Relaxed structures: I-42d CuBSe2(101) on P21/m ZrS3(001)

2 cells of CuBSe2(101) on 3 of ZrS3(001), with [010] along [100]; the film is strained by −0.7% and −2.5% in the plane and +1.5% along its normal. The learned potential PET-MAD placed the film on the substrate, for up to three pairs of terminations. DFT then relaxed up to 6 Å on each side of the interface, with the rest of the substrate held and the rest of the film rigid, and the same atoms of each slab alone.

The interface (16 B, 16 Cu, 54 S, 32 Se and 18 Zr atoms), relaxed in r2SCAN+rVV10:
136
Lattice="0 5.1429 0 -10.9101 0 0 0 0 57.6" pbc="T T F"
S -10.007 1.978 6.821
S -6.37 1.978 6.821
S -2.734 1.978 6.821
S -10 5.057 6.814
S -6.364 5.057 6.814
S -2.727 5.057 6.814
Zr -8.184 0.947 8.39
Zr -4.548 0.947 8.39
Zr -0.911 0.947 8.39
S -8.183 3.519 9.302
S -4.546 3.519 9.302
S -0.909 3.519 9.302
S -10.002 0.942 10.254
S -6.365 0.942 10.254
S -2.728 0.942 10.254
Zr -10.001 3.515 11.165
Zr -6.364 3.515 11.165
Zr -2.728 3.515 11.165
S -8.183 2.474 12.725
S -4.546 2.474 12.725
S -0.909 2.474 12.725
S -8.183 4.537 12.745
S -4.546 4.537 12.745
S -0.909 4.537 12.745
S -10.001 1.086 15.765
S -6.364 1.086 15.765
S -2.728 1.086 15.765
S -10.001 3.149 15.785
S -6.364 3.149 15.785
S -2.728 3.149 15.785
Zr -8.183 2.108 17.345
Zr -4.546 2.108 17.345
Zr -0.909 2.108 17.345
S -8.183 4.681 18.242
S -4.546 4.681 18.242
S -0.909 4.681 18.242
S -10.001 2.108 19.215
S -6.364 2.108 19.215
S -2.728 2.108 19.215
Zr -10.001 4.681 20.112
Zr -6.364 4.681 20.112
Zr -2.728 4.681 20.112
S -8.183 0.56 21.691
S -4.546 0.56 21.691
S -0.909 0.56 21.691
S -8.183 3.64 21.671
S -4.546 3.64 21.671
S -0.909 3.64 21.671
S -10.001 2.251 24.711
S -6.364 2.251 24.711
S -2.728 2.251 24.711
S -10.001 4.315 24.731
S -6.364 4.315 24.731
S -2.728 4.315 24.731
Zr -8.183 3.274 26.291
Zr -4.546 3.274 26.291
Zr -0.909 3.274 26.291
S -8.208 0.726 27.186
S -4.531 0.694 27.178
S -0.904 0.687 27.215
S -6.363 3.265 28.149
S -10.006 3.272 28.18
S -2.727 3.283 28.17
Zr -6.356 0.694 29.025
Zr -9.997 0.702 29.089
Zr -2.737 0.711 29.074
S -8.169 4.649 30.399
S -4.571 1.808 30.516
S -0.905 1.86 30.525
S -4.586 4.885 30.706
S -8.125 1.546 30.868
S -0.965 4.939 30.884
Cu -7.861 2.06 33.028
Cu -1.666 4.924 33.025
Se -3.127 1.536 33.423
Se -8.725 4.154 33.426
Cu -10.113 2.493 34.309
Cu -4.645 5.132 34.269
Se -6.692 1.034 34.831
Se -1.192 3.61 34.91
B -2.749 2.264 35.258
B -8.227 4.827 35.27
Se -4.446 3.388 35.792
Se -9.893 0.812 35.867
B -6.128 2.337 36.379
B -0.67 4.917 36.438
Se -2.236 1.038 36.823
Se -7.679 3.603 36.808
Cu -9.473 2.317 37.614
Cu -4.033 4.857 37.582
Se -5.701 1.28 38.151
Se -0.246 3.85 38.183
Cu -1.942 2.322 38.737
Cu -7.398 4.894 38.737
Se -9.174 1.054 39.573
Se -3.718 3.626 39.573
B -5.293 2.337 39.927
B -10.748 4.908 39.927
Se -1.508 0.837 40.516
Se -6.963 3.408 40.516
B -8.635 2.34 41.109
B -3.18 4.911 41.109
Se -4.753 1.056 41.465
Se -10.208 3.628 41.465
Cu -1.068 2.317 42.301
Cu -6.523 4.888 42.301
Se -8.216 1.289 42.864
Se -2.761 3.86 42.864
Cu -4.454 2.322 43.432
Cu -9.909 4.894 43.432
Se -0.775 1.054 44.268
Se -6.23 3.626 44.268
B -7.804 2.337 44.623
B -2.349 4.908 44.623
Se -4.019 0.837 45.212
Se -9.475 3.408 45.212
B -0.247 2.338 45.795
B -5.702 4.909 45.795
Se -7.268 1.055 46.157
Se -1.813 3.627 46.157
Cu -3.6 2.343 46.995
Cu -9.055 4.914 46.995
Se -10.771 1.3 47.549
Se -5.316 3.871 47.549
Cu -6.916 2.253 48.159
Cu -1.461 4.824 48.159
Se -3.273 0.987 48.899
Se -8.728 3.558 48.899
B -10.424 2.344 49.319
B -4.969 4.916 49.319
B -8.351 0.058 49.887
B -2.896 2.629 49.887
Se -6.548 0.868 50.062
Se -1.093 3.439 50.062
Se -9.823 1.03 50.768
Se -4.368 3.602 50.768

The strained slab of I-42d CuBSe2(101) alone (16 B, 16 Cu and 32 Se atoms), relaxed in r2SCAN+rVV10:
64
Lattice="0 5.1429 0 -10.9101 0 0 0 0 30.72" pbc="T T F"
Se -3.288 1.718 6.619
Se -8.743 4.29 6.619
Cu -7.575 2.436 6.866
Cu -2.12 5.008 6.866
Cu -10.012 2.555 7.616
Cu -4.557 5.127 7.616
Se -6.618 0.979 8.254
Se -1.163 3.55 8.255
B -2.796 2.273 8.55
B -8.251 4.844 8.55
Se -9.899 0.827 9.178
Se -4.444 3.398 9.178
B -6.128 2.339 9.768
B -0.673 4.91 9.768
Se -2.252 1.032 10.122
Se -7.707 3.604 10.122
Cu -9.488 2.311 10.954
Cu -4.033 4.882 10.954
Se -5.721 1.276 11.517
Se -0.266 3.848 11.517
Cu -1.968 2.312 12.077
Cu -7.423 4.884 12.077
Se -9.199 1.045 12.913
Se -3.744 3.616 12.913
B -5.319 2.327 13.268
B -10.774 4.899 13.268
Se -1.534 0.827 13.856
Se -6.989 3.398 13.856
B -8.661 2.33 14.449
B -3.206 4.902 14.449
Se -4.779 1.047 14.805
Se -10.234 3.618 14.805
Cu -1.093 2.307 15.641
Cu -6.549 4.878 15.641
Se -8.242 1.279 16.205
Se -2.787 3.851 16.205
Cu -4.48 2.312 16.773
Cu -9.935 4.884 16.773
Se -0.801 1.045 17.608
Se -6.256 3.616 17.608
B -7.83 2.327 17.963
B -2.375 4.899 17.963
Se -4.045 0.827 18.552
Se -9.5 3.398 18.552
B -0.273 2.328 19.136
B -5.728 4.899 19.136
Se -7.294 1.045 19.497
Se -1.839 3.617 19.497
Cu -3.626 2.333 20.335
Cu -9.081 4.904 20.335
Se -10.797 1.29 20.889
Se -5.342 3.861 20.889
Cu -6.942 2.243 21.499
Cu -1.487 4.814 21.499
Se -3.298 0.977 22.239
Se -8.754 3.549 22.239
B -10.45 2.334 22.659
B -4.995 4.906 22.659
B -8.377 0.048 23.227
B -2.922 2.62 23.227
Se -6.574 0.858 23.402
Se -1.119 3.429 23.402
Se -9.849 1.021 24.108
Se -4.394 3.592 24.108

The interface (16 B, 16 Cu, 54 S, 32 Se and 18 Zr atoms), relaxed in r2SCAN+rVV10:
136
Lattice="0 5.1429 0 -10.9101 0 0 0 0 57.6" pbc="T T F"
S -10.007 1.978 6.601
S -6.37 1.978 6.601
S -2.734 1.978 6.601
S -10 5.057 6.594
S -6.364 5.057 6.594
S -2.727 5.057 6.594
Zr -8.184 0.947 8.17
Zr -4.548 0.947 8.17
Zr -0.911 0.947 8.17
S -8.183 3.519 9.082
S -4.546 3.519 9.082
S -0.909 3.519 9.082
S -10.002 0.942 10.034
S -6.365 0.942 10.034
S -2.728 0.942 10.034
Zr -10.001 3.515 10.945
Zr -6.364 3.515 10.945
Zr -2.728 3.515 10.945
S -8.183 2.474 12.505
S -4.546 2.474 12.505
S -0.909 2.474 12.505
S -8.183 4.537 12.525
S -4.546 4.537 12.525
S -0.909 4.537 12.525
S -10.001 1.086 15.545
S -6.364 1.086 15.545
S -2.728 1.086 15.545
S -10.001 3.149 15.565
S -6.364 3.149 15.565
S -2.728 3.149 15.565
Zr -8.183 2.108 17.124
Zr -4.546 2.108 17.124
Zr -0.909 2.108 17.124
S -8.183 4.681 18.021
S -4.546 4.681 18.021
S -0.909 4.681 18.021
S -10.001 2.108 18.994
S -6.364 2.108 18.994
S -2.728 2.108 18.994
Zr -10.001 4.681 19.891
Zr -6.364 4.681 19.891
Zr -2.728 4.681 19.891
S -8.183 0.56 21.471
S -4.546 0.56 21.471
S -0.909 0.56 21.471
S -8.183 3.64 21.451
S -4.546 3.64 21.451
S -0.909 3.64 21.451
S -10.001 2.251 24.491
S -6.364 2.251 24.491
S -2.728 2.251 24.491
S -10.001 4.315 24.511
S -6.364 4.315 24.511
S -2.728 4.315 24.511
Zr -8.183 3.274 26.071
Zr -4.546 3.274 26.071
Zr -0.909 3.274 26.071
S -8.174 0.7 26.968
S -4.551 0.704 26.973
S -0.913 0.706 26.962
S -10 3.274 27.937
S -6.364 3.273 27.945
S -2.729 3.271 27.94
Zr -10.001 0.704 28.827
Zr -2.729 0.699 28.837
Zr -6.364 0.703 28.852
S -4.547 1.727 30.434
S -0.912 1.718 30.413
S -8.198 1.757 30.387
S -8.185 4.83 30.438
S -4.537 4.799 30.412
S -0.896 4.792 30.363
Se -6.617 0.744 33.531
Se -1.18 3.32 33.548
Se -9.898 0.571 34.185
Se -4.444 3.144 34.201
B -2.64 2.343 34.442
B -8.09 4.911 34.412
B -6.017 2.063 34.965
B -0.563 4.638 34.972
Se -2.254 0.69 35.398
Se -7.709 3.262 35.382
Cu -9.51 1.952 36.09
Cu -4.059 4.526 36.1
Se -5.66 1.013 36.724
Se -0.198 3.585 36.725
Cu -1.917 2.061 37.269
Cu -7.376 4.625 37.263
Se -9.166 0.77 38.109
Se -3.711 3.341 38.112
B -5.271 2.046 38.474
B -10.724 4.619 38.475
Se -1.493 0.555 39.056
Se -6.948 3.126 39.056
B -8.62 2.058 39.649
B -3.165 4.629 39.649
Se -4.738 0.775 40.005
Se -10.193 3.346 40.005
Cu -1.052 2.035 40.841
Cu -6.508 4.606 40.841
Se -8.201 1.007 41.405
Se -2.746 3.578 41.405
Cu -4.439 2.04 41.973
Cu -9.894 4.612 41.973
Se -0.76 0.772 42.808
Se -6.215 3.344 42.808
B -7.789 2.055 43.163
B -2.334 4.626 43.163
Se -4.004 0.555 43.752
Se -9.459 3.126 43.752
B -0.221 2.058 44.344
B -5.676 4.629 44.344
Se -7.25 0.775 44.7
Se -1.795 3.346 44.7
Cu -3.564 2.035 45.537
Cu -9.019 4.606 45.537
Se -10.724 1.008 46.096
Se -5.269 3.579 46.096
Cu -6.968 2.052 46.645
Cu -1.513 4.624 46.645
Se -3.294 0.763 47.504
Se -8.749 3.334 47.504
B -10.327 2.061 47.85
B -4.872 4.633 47.85
Se -6.561 0.562 48.417
Se -1.106 3.133 48.417
B -2.744 2.017 49.075
B -8.199 4.588 49.075
Se -9.85 0.712 49.368
Se -4.394 3.283 49.368
Cu -6.453 2.296 49.982
Cu -0.998 4.867 49.982
Cu -8.87 2.169 50.74
Cu -3.415 4.74 50.74
Se -2.243 1.448 51.001
Se -7.698 4.02 51.001

The strained slab of I-42d CuBSe2(101) alone (16 B, 16 Cu and 32 Se atoms), relaxed in r2SCAN+rVV10:
64
Lattice="0 5.1429 0 -10.9101 0 0 0 0 30.72" pbc="T T F"
Se -6.642 0.757 6.624
Se -1.188 3.329 6.624
Se -9.903 0.571 7.311
Se -4.448 3.143 7.311
B -2.64 2.343 7.528
B -8.095 4.915 7.528
B -6.023 2.059 8.069
B -0.568 4.63 8.069
Se -2.254 0.696 8.498
Se -7.708 3.268 8.498
Cu -9.511 1.959 9.206
Cu -4.056 4.53 9.206
Se -5.667 1.009 9.829
Se -0.211 3.58 9.829
Cu -1.928 2.057 10.381
Cu -7.383 4.629 10.381
Se -9.178 0.767 11.219
Se -3.723 3.338 11.219
B -5.283 2.043 11.581
B -10.738 4.615 11.581
Se -1.507 0.55 12.166
Se -6.962 3.122 12.166
B -8.634 2.054 12.758
B -3.179 4.625 12.758
Se -4.753 0.77 13.114
Se -10.208 3.342 13.114
Cu -1.067 2.03 13.951
Cu -6.522 4.602 13.951
Se -8.215 1.002 14.514
Se -2.76 3.574 14.514
Cu -4.453 2.036 15.082
Cu -9.908 4.607 15.082
Se -0.774 0.768 15.918
Se -6.229 3.34 15.918
B -7.804 2.051 16.272
B -2.349 4.622 16.272
Se -4.019 0.55 16.861
Se -9.474 3.122 16.861
B -0.236 2.054 17.453
B -5.691 4.625 17.453
Se -7.264 0.77 17.81
Se -1.809 3.342 17.81
Cu -3.579 2.03 18.646
Cu -9.034 4.602 18.646
Se -10.738 1.003 19.206
Se -5.283 3.575 19.206
Cu -6.983 2.048 19.755
Cu -1.528 4.619 19.755
Se -3.309 0.758 20.613
Se -8.764 3.33 20.613
B -10.341 2.057 20.959
B -4.886 4.628 20.959
Se -6.575 0.557 21.526
Se -1.12 3.129 21.526
B -2.759 2.013 22.184
B -8.214 4.584 22.184
Se -9.864 0.707 22.477
Se -4.409 3.279 22.477
Cu -6.468 2.292 23.091
Cu -1.013 4.863 23.091
Cu -8.884 2.164 23.849
Cu -3.429 4.736 23.849
Se -2.257 1.444 24.11
Se -7.712 4.015 24.11
